Relaxed structures from a DFT study of gaseous CoCl2(NCMe); name: (acetonitrile)dichlorocobalt

They can include metastable forms and fragments. An ion may have rearranged or come apart. Learned potentials proposed many of the starting structures.

The neutral form of CoCl2(NCMe) (2 C, 2 Cl, 1 Co, 3 H and 1 N atoms, quartet), relaxed in ωB97X-D3(BJ):
9
pbc="F F F"
Co 0.914 -1.912 1.572
Cl 3.052 -1.795 1.306
Cl -0.771 -2.86 2.519
C -0.698 1.454 -1.197
C -0.212 0.396 -0.323
N 0.17 -0.434 0.362
H 0.088 1.731 -1.9
H -0.972 2.321 -0.594
H -1.572 1.098 -1.743

The cation of CoCl2(NCMe) (2 C, 2 Cl, 1 Co, 3 H and 1 N atoms, charge +1, quintet), relaxed in ωB97X-D3(BJ):
9
pbc="F F F"
Co 0.893 -1.738 1.582
Cl 2.907 -2.067 1.49
Cl -0.489 -3.02 2.369
C -0.728 1.485 -1.214
C -0.214 0.469 -0.317
N 0.193 -0.334 0.39
H 0.019 1.692 -1.983
H -0.935 2.393 -0.643
H -1.647 1.119 -1.676

The anion of CoCl2(NCMe) (2 C, 2 Cl, 1 Co, 3 H and 1 N atoms, charge -1, triplet), relaxed in ωB97X-D3(BJ):
9
pbc="F F F"
Co -0.434 -1.581 1.999
Cl -0.948 0.229 3.091
Cl 0.115 -3.224 0.683
C 0.197 0.468 -0.574
C 0.228 1.351 -1.738
N 0.255 2.046 -2.654
H -0.164 -0.523 -0.851
H -0.45 0.875 0.204
H 1.2 0.359 -0.16

The neutral form of CoCl(NCMe) (2 C, 1 Cl, 1 Co, 3 H and 1 N atoms, triplet), relaxed in ωB97X-D3(BJ):
8
pbc="F F F"
Co -0.876 -0.829 2.485
Cl -1.545 -1.465 4.392
C 0.561 0.531 -1.59
C 0.097 0.093 -0.282
N -0.268 -0.253 0.746
H 0.735 -0.339 -2.225
H 1.491 1.091 -1.477
H -0.195 1.171 -2.048

The cation of CoCl(NCMe) (2 C, 1 Cl, 1 Co, 3 H and 1 N atoms, charge +1, quartet), relaxed in ωB97X-D3(BJ):
8
pbc="F F F"
Co -0.886 -0.827 2.503
Cl -1.534 -1.437 4.365
C 0.562 0.525 -1.591
C 0.099 0.094 -0.288
N -0.267 -0.248 0.743
H 0.734 -0.354 -2.216
H 1.492 1.085 -1.471
H -0.2 1.162 -2.046

The anion of CoCl(NCMe) (2 C, 1 Cl, 1 Co, 3 H and 1 N atoms, charge -1, quartet), relaxed in ωB97X-D3(BJ):
8
pbc="F F F"
Co -0.758 1.129 1.427
Cl -2.091 2.274 2.772
C 0.373 -0.828 -1.08
C 0.195 0.069 0.126
N 1.064 0.511 0.903
H -0.204 -1.748 -0.947
H 1.433 -1.078 -1.227
H -0.012 -0.329 -1.974
